Relaxed surfaces of Zr3NiO (Cmcm)

Miller indices refer to the conventional cell with roughly a = 3.3 Å, b = 10.8 Å, c = 8.7 Å. A slab's termination, or an adsorbate's site, needn't be the most stable one. Unless it was free, the lattice is the bulk crystal's, which may come from another functional.

A (010) slab (6 Ni, 6 O and 18 Zr atoms), relaxed in PBEsol with the first 13 atoms held:
30
Lattice="3.3127 0 0 0 8.7195 0 0 0 30.5115" pbc="T T F"
Zr 1.656 2.18 12.202
O 1.656 0 12.905
O 1.656 4.36 12.905
Zr 1.656 6.54 13.607
Zr 0 0.512 14.361
Zr 0 3.848 14.361
Ni 1.656 2.18 15.55
Ni 0 6.54 15.664
Zr 1.656 4.872 16.852
Zr 1.656 8.208 16.852
Zr 0 2.18 17.607
O 0 0 18.309
O 0 4.36 18.309
O 0 4.542 7.789
O 0 8.537 7.789
Zr 0 6.54 8.371
Zr 1.656 0.547 8.822
Zr 1.656 3.813 8.822
Ni 0 2.18 10.173
Ni 1.656 6.54 10.252
Zr 0 4.86 11.465
Zr 0 8.22 11.465
Zr 0 6.54 19.034
Zr 1.656 0.458 19.805
Zr 1.656 3.902 19.805
Ni 0 2.18 20.818
Ni 1.656 6.54 21.166
Zr 0 4.862 22.246
Zr 0 8.217 22.246
Zr 1.656 2.18 22.698

A (010) slab (12 Ni, 12 O and 36 Zr atoms), relaxed in PBEsol:
60
Lattice="6.6254 0 0 0 8.7195 0 0 0 31.2136" pbc="T T F"
O 0.024 4.498 7.746
O 0.024 8.581 7.746
Zr 0.038 6.54 8.124
Zr 3.327 6.54 8.759
Zr 1.618 0.532 8.923
Zr 5.021 0.497 8.878
Zr 1.618 3.828 8.923
Zr 5.021 3.863 8.878
Ni 3.378 2.18 10.026
Ni 6.555 2.18 10.103
Ni 1.406 6.54 10.282
Ni 5.236 6.54 10.27
Zr 3.311 4.888 11.403
Zr 3.311 8.191 11.403
Zr 0.012 4.782 11.485
Zr 0.012 8.297 11.485
Zr 1.697 2.18 12.143
Zr 4.933 2.18 12.204
O 1.673 0.004 12.92
O 4.958 0.005 12.913
O 1.673 4.356 12.92
O 4.958 4.355 12.913
Zr 1.645 6.54 13.608
Zr 4.987 6.54 13.565
Zr 3.311 0.509 14.337
Zr 3.311 3.851 14.337
Zr 0.007 0.542 14.372
Zr 0.007 3.818 14.372
Ni 1.703 2.18 15.572
Ni 4.921 2.18 15.573
Ni 3.361 6.54 15.64
Ni 6.578 6.54 15.641
Zr 1.649 4.902 16.842
Zr 1.649 8.178 16.842
Zr 4.971 4.869 16.876
Zr 4.971 8.21 16.876
Zr 0.011 2.18 17.606
Zr 3.295 2.18 17.648
O 3.324 4.365 18.301
O 6.609 4.364 18.293
O 3.324 8.715 18.301
O 6.609 8.715 18.293
Zr 3.348 6.54 19.009
Zr 6.585 6.54 19.07
Zr 1.644 0.422 19.728
Zr 1.644 3.938 19.728
Zr 4.971 0.528 19.811
Zr 4.971 3.832 19.811
Ni 0.251 2.18 20.931
Ni 3.046 2.18 20.943
Ni 1.727 6.54 21.11
Ni 4.904 6.54 21.187
Zr 0.038 4.892 22.291
Zr 3.261 4.857 22.336
Zr 0.038 8.187 22.291
Zr 3.261 8.222 22.336
Zr 4.955 2.18 22.455
Zr 1.618 2.18 23.09
O 1.632 0.139 23.468
O 1.632 4.221 23.468

A (001) slab (8 Ni, 8 O and 24 Zr atoms), relaxed in PBEsol:
40
Lattice="3.3127 0 0 0 10.8091 0 0 0 32.439" pbc="T T F"
O 0 0.452 7.73
Zr 1.656 1.567 8.16
Zr 0 6.959 8.254
Zr 0 10.149 9.603
Zr 1.656 4.762 9.679
Ni 1.656 8.044 9.683
Ni 0 2.782 9.81
Zr 1.656 1.41 11.328
Zr 0 6.83 11.406
O 0 10.775 11.809
O 1.656 5.39 11.87
Zr 1.656 9.338 12.348
Zr 0 3.927 12.397
Zr 0 0.688 14.016
Ni 0 8.162 14.04
Ni 1.656 2.749 14.052
Zr 1.656 6.105 14.059
Zr 0 3.951 15.728
Zr 1.656 9.346 15.698
O 0 0.002 16.2
O 1.656 5.403 16.239
Zr 1.656 1.454 16.711
Zr 0 6.868 16.741
Ni 0 2.656 18.387
Zr 1.656 4.716 18.423
Ni 1.656 8.051 18.399
Zr 0 10.109 18.38
Zr 1.656 1.478 20.042
Zr 0 6.875 20.091
O 0 0.015 20.569
O 1.656 5.439 20.63
Zr 1.656 9.383 21.033
Zr 0 3.995 21.111
Ni 1.656 2.622 22.629
Zr 0 0.642 22.76
Zr 1.656 6.064 22.835
Ni 0 8.169 22.756
Zr 1.656 9.254 24.185
Zr 0 3.837 24.279
O 1.656 4.953 24.709

A (130) slab (10 Ni, 10 O and 30 Zr atoms), relaxed in PBEsol:
50
Lattice="7.3417 0 0 0 8.7195 0 0 0 26.0507" pbc="T T F"
Ni 1.948 6.54 7.745
Zr 4.573 6.54 7.864
O 5.099 0.008 8.038
O 5.099 4.352 8.038
Zr 7.268 4.853 7.987
Zr 7.268 8.226 7.987
Zr 2.95 0.524 8.459
Zr 2.95 3.836 8.459
Ni 0.959 2.18 8.678
Zr 5.617 2.18 8.724
Ni 7.148 6.54 9.804
Zr 2.409 6.54 10.148
Zr 5.081 4.879 10.382
Zr 5.081 8.201 10.382
O 2.865 0.026 10.59
O 2.865 4.334 10.59
Zr 0.636 0.529 10.801
Zr 0.636 3.831 10.801
Zr 3.393 2.18 11.059
Ni 6.009 2.18 11.296
Ni 4.757 6.54 12.429
Zr 0.085 6.54 12.513
Zr 2.792 4.851 12.791
Zr 2.792 8.229 12.791
O 0.615 0 13.025
O 0.615 4.36 13.025
Zr 5.78 0.491 13.26
Zr 5.78 3.869 13.26
Zr 1.145 2.18 13.537
Ni 3.815 2.18 13.621
Ni 2.563 6.54 14.754
Zr 5.179 6.54 14.991
Zr 0.595 4.888 15.25
Zr 0.595 8.191 15.25
O 5.707 4.386 15.46
O 5.707 8.693 15.46
Zr 3.491 0.519 15.669
Zr 3.491 3.841 15.669
Zr 6.163 2.18 15.902
Ni 1.424 2.18 16.246
Zr 2.956 6.54 17.327
Ni 0.272 6.54 17.373
Zr 5.622 4.883 17.591
Zr 5.622 8.196 17.591
O 3.474 4.368 18.013
O 3.474 8.711 18.013
Zr 1.304 0.493 18.064
Zr 1.304 3.866 18.064
Zr 3.999 2.18 18.186
Ni 6.624 2.18 18.306

A (011) slab (8 Ni, 8 O and 24 Zr atoms), relaxed in PBEsol with the first 15 atoms held:
40
Lattice="3.3127 0 0 0 13.8876 0 0 0 28.5159" pbc="T T F"
O 1.656 1.469 12.149
O 0 8.413 12.149
Ni 0 11.841 12.113
Ni 0 4.985 12.185
Zr 1.656 9.868 12.666
Zr 1.656 13.442 13.405
Zr 0 2.282 13.462
Zr 1.656 4.863 14.229
Zr 0 7.591 14.287
Zr 0 11.164 15.026
Ni 1.656 2.16 15.507
O 0 5.676 15.542
O 1.656 12.619 15.542
Ni 1.656 9.192 15.578
Zr 0 0.187 16.059
Zr 0 13.031 7.826
Zr 0 2.675 8.296
O 1.656 4.145 8.648
Ni 1.656 0.753 8.765
O 0 11.181 8.847
Ni 1.656 7.58 9.076
Zr 0 5.547 9.271
Zr 0 9.336 9.974
Zr 1.656 11.959 10.143
Zr 0 0.621 10.836
Zr 1.656 3.354 10.865
Zr 1.656 6.932 11.609
Zr 0 3.78 16.806
Zr 1.656 6.49 16.848
Zr 0 9.048 17.59
Zr 1.656 11.728 17.671
Zr 1.656 1.575 18.45
Ni 0 6.339 18.914
O 1.656 9.845 18.906
Ni 0 13.354 18.901
O 0 2.993 18.965
Zr 1.656 4.43 19.396
Zr 1.656 7.92 20.008
Zr 0 10.645 20.22
Zr 1.656 13.163 20.702
